Relaxed surfaces of Cd2Ru2O7 (Fd-3m)

Miller indices refer to the conventional cell with roughly a = 10.1 Å. A slab's termination, or an adsorbate's site, needn't be the most stable one. Unless it was free, the lattice is the bulk crystal's, which may come from another functional.

A (111) slab (16 Cd, 56 O and 16 Ru atoms, net moment 1.9 μB), relaxed in r2SCAN with the first 34 atoms held:
88
Lattice="7.1649 0 0 0 12.4167 0 0 0 26.1234" pbc="T T F"
Ru 0.007 0.007 11.217
Cd 3.636 0.007 11.217
Ru 1.791 3.107 11.223
Ru 5.374 3.115 11.211
Cd 0.054 6.215 11.217
Ru 3.59 6.215 11.217
Ru 1.791 9.324 11.211
Ru 5.374 9.315 11.223
O 1.363 1.289 11.599
O 0 3.684 11.622
O 4.946 7.497 11.599
O 3.582 9.893 11.622
O 5.73 1.248 11.657
O 2.148 7.456 11.657
O 5.017 3.318 13.12
O 2.219 3.359 13.062
O 3.582 5.755 13.085
O 1.435 9.527 13.12
O 5.801 9.568 13.062
O 0 11.963 13.085
O 3.582 0.008 13.411
O 0 6.217 13.411
Cd 5.374 1.075 14.099
Ru 3.575 4.148 14.143
Cd 7.111 4.148 14.143
Cd 1.791 7.283 14.099
Cd 3.529 10.356 14.143
Ru 7.157 10.356 14.143
Cd 1.791 1.013 14.186
Cd 5.374 7.221 14.186
O 0 2.079 14.874
O 3.582 8.287 14.874
O 5.017 4.977 15.165
O 1.435 11.186 15.165
O 6.308 2.449 7.017
O 4.999 7.526 7.335
O 3.58 9.861 7.265
O 1.571 1.172 7.435
O 2.174 7.537 7.356
O 3.619 4.16 7.752
O 0.056 10.325 7.76
Ru 3.613 8.269 8.082
Ru 0.188 1.943 8.264
Cd 1.87 11.315 8.283
Cd 3.639 2.128 8.368
Cd 5.33 5.16 8.421
Cd 1.926 5.277 8.416
Cd 0.045 8.293 8.353
Cd 5.387 11.199 8.392
O 3.672 0.012 8.968
O 7.155 6.169 8.955
O 7.049 0.419 9.267
O 1.385 2.999 9.252
O 5.835 2.843 9.408
O 3.579 6.67 9.376
O 2.246 9.077 9.391
O 4.951 9.106 9.372
O 3.568 2.533 10.804
O 4.964 4.941 10.843
O 2.131 4.966 10.804
O 0.002 8.74 10.819
O 1.384 11.168 10.818
O 5.742 11.194 10.803
O 3.458 2.433 15.18
O 2.08 4.934 15.194
O 0.062 8.678 15.173
O 5.697 11.254 15.174
O 5.761 7.004 16.765
O 0.049 4.502 16.877
O 4.915 0.812 17.024
O 2.068 0.879 17.009
Ru 3.569 2.141 17.028
Cd 7.135 2.128 17.034
Ru 1.852 5.176 17.019
O 1.372 7.006 17.035
Cd 3.641 8.134 17.02
Ru 7.134 8.335 17.005
O 3.521 10.867 16.983
Ru 1.685 11.383 17.041
Ru 5.355 11.351 17.016
O 5.065 3.299 17.365
Ru 5.432 5.167 17.359
O 5.655 9.49 17.354
O 3.581 5.854 17.454
O 1.317 9.568 17.498
O 7.1 11.978 17.471
O 2.285 3.403 17.621
O 5.774 5.437 18.996

A (111) slab (16 Cd, 56 O and 16 Ru atoms, net moment 0.6 μB), relaxed in r2SCAN with the first 34 atoms held:
88
Lattice="7.1649 0 0 0 12.4167 0 0 0 26.1234" pbc="T T F"
Ru 0.007 0.007 11.217
Cd 3.636 0.007 11.217
Ru 1.791 3.107 11.223
Ru 5.374 3.115 11.211
Cd 0.054 6.215 11.217
Ru 3.59 6.215 11.217
Ru 1.791 9.324 11.211
Ru 5.374 9.315 11.223
O 1.363 1.289 11.599
O 0 3.684 11.622
O 4.946 7.497 11.599
O 3.582 9.893 11.622
O 5.73 1.248 11.657
O 2.148 7.456 11.657
O 5.017 3.318 13.12
O 2.219 3.359 13.062
O 3.582 5.755 13.085
O 1.435 9.527 13.12
O 5.801 9.568 13.062
O 0 11.963 13.085
O 3.582 0.008 13.411
O 0 6.217 13.411
Cd 5.374 1.075 14.099
Ru 3.575 4.148 14.143
Cd 7.111 4.148 14.143
Cd 1.791 7.283 14.099
Cd 3.529 10.356 14.143
Ru 7.157 10.356 14.143
Cd 1.791 1.013 14.186
Cd 5.374 7.221 14.186
O 0 2.079 14.874
O 3.582 8.287 14.874
O 5.017 4.977 15.165
O 1.435 11.186 15.165
O 6.302 2.437 7.019
O 5.002 7.533 7.329
O 3.597 9.872 7.274
O 1.572 1.172 7.436
O 2.175 7.535 7.359
O 3.62 4.16 7.753
O 0.058 10.324 7.763
Ru 3.608 8.27 8.086
Ru 0.187 1.94 8.265
Cd 0.035 8.29 8.345
Cd 1.877 11.31 8.278
Cd 3.642 2.129 8.368
Cd 5.326 5.175 8.416
Cd 1.926 5.275 8.417
Cd 5.386 11.195 8.386
O 3.675 0.014 8.969
O 7.158 6.17 8.957
O 7.052 0.417 9.269
O 1.384 2.998 9.253
O 5.836 2.84 9.411
O 3.585 6.668 9.379
O 2.245 9.082 9.397
O 4.951 9.101 9.379
O 3.568 2.531 10.807
O 4.963 4.939 10.844
O 2.131 4.965 10.806
O 0.002 8.742 10.821
O 1.384 11.169 10.824
O 5.743 11.195 10.805
O 3.503 2.434 15.212
O 2.111 4.99 15.194
O 0.007 8.697 15.19
O 5.673 11.212 15.183
O 5.749 7.051 16.675
O 0.036 4.538 16.778
O 3.555 10.844 16.944
O 4.986 0.828 17.041
Cd 0.019 2.151 17.038
Ru 1.85 5.187 17.014
O 1.39 7.046 17.028
Cd 3.623 8.209 17.037
Ru 7.142 8.351 17.009
Ru 1.715 11.374 17.03
Ru 5.387 11.364 17.016
O 2.128 0.859 17.085
Ru 3.598 2.152 17.055
Ru 5.413 5.199 17.277
O 5.01 3.337 17.491
O 2.227 3.394 17.548
O 3.575 5.82 17.505
O 5.688 9.511 17.511
O 1.389 9.557 17.483
O 7.132 11.972 17.456
O 5.94 5.593 18.892
